Relaxed surfaces of Cu2IrO5 (C2/c)

Miller indices refer to the conventional cell with roughly a = 9.8 Å, b = 5.4 Å, c = 7.1 Å, beta = 112.3°. A slab's termination, or an adsorbate's site, needn't be the most stable one. Unless it was free, the lattice is the bulk crystal's, which may come from another functional.

A (20-1) slab (24 Cu, 12 Ir and 60 O atoms), relaxed in r2SCAN with the first 40 atoms held:
96
Lattice="7.3349 0 0 3.565 9.8667 0 0 0 27.9116" pbc="T T F"
O 2.091 2.611 11.615
O 4.555 3.713 11.585
O 7.541 7.545 11.615
O 10.005 8.646 11.585
O 6.867 1.816 11.728
O 4.982 6.749 11.728
O 7.272 4.623 11.885
O 5.387 9.556 11.885
Cu 7.34 0.048 12.622
Cu 5.456 4.981 12.622
Ir 7.897 2.956 12.807
Ir 6.012 7.89 12.807
Cu 3.003 0.931 12.991
Cu 8.453 5.865 12.991
O 1.186 1.289 13.729
O 6.636 6.223 13.729
O 1.592 4.096 13.886
O 7.041 9.03 13.886
O 3.903 2.199 14.029
O 6.367 3.301 13.999
O 9.353 7.133 14.029
O 4.482 8.234 13.999
O 6.1 0.315 14.135
O 4.215 5.249 14.135
Cu 3.103 3.764 14.929
Cu 8.553 8.697 14.929
Ir 5.453 1.968 15.091
Ir 3.568 6.901 15.091
Cu 0.467 0.171 15.253
Cu 5.917 5.105 15.253
O 4.806 3.62 16.047
O 10.255 8.553 16.047
O 4.538 0.634 16.183
O 7.002 1.736 16.153
O 2.653 5.567 16.183
O 5.117 6.669 16.153
O 7.429 4.772 16.297
O 5.544 9.706 16.297
O 2.384 2.646 16.454
O 7.834 7.579 16.454
O 5.001 3.678 7.155
O 3.116 8.611 7.155
O 6.734 1.624 7.457
O 4.849 6.557 7.457
Cu 5.012 1.995 8.098
Cu 3.127 6.929 8.098
Ir 5.428 4.891 8.381
Ir 10.878 9.824 8.381
Cu 7.795 2.771 8.626
Cu 5.91 7.705 8.625
O 1.414 1.028 8.859
O 6.863 5.961 8.859
O 1.59 4.069 9.285
O 7.04 9.002 9.285
O 5.784 0.323 9.357
O 3.9 5.256 9.357
O 3.733 2.27 9.51
O 6.245 3.464 9.467
O 9.183 7.204 9.51
O 4.36 8.397 9.467
Cu 2.638 0.724 10.268
Cu 8.088 5.657 10.268
Ir 3.015 3.888 10.532
Ir 8.465 8.821 10.532
Cu 5.352 2.15 10.725
Cu 3.467 7.083 10.725
O 4.239 0.619 11.451
O 2.354 5.552 11.451
Cu 7.906 3.007 17.176
Cu 6.021 7.94 17.176
Ir 3.015 0.966 17.371
Ir 8.465 5.899 17.371
Cu 3.548 3.87 17.579
Cu 8.998 8.804 17.579
O 6.387 3.38 18.278
O 1.721 4.181 18.314
O 4.502 8.314 18.278
O 7.171 9.114 18.314
O 6.263 0.272 18.59
O 1.473 1.317 18.583
O 3.993 2.069 18.555
O 4.378 5.205 18.59
O 6.923 6.25 18.583
O 9.443 7.003 18.555
Cu 5.576 1.795 19.498
Cu 3.691 6.728 19.498
Ir 6.002 4.758 19.564
Ir 4.117 9.692 19.564
Cu 8.345 2.935 19.71
Cu 6.46 7.868 19.71
O 7.202 1.539 20.46
O 5.124 3.409 20.456
O 7.534 4.455 20.488
O 5.317 6.472 20.46
O 3.239 8.343 20.455
O 5.649 9.389 20.488
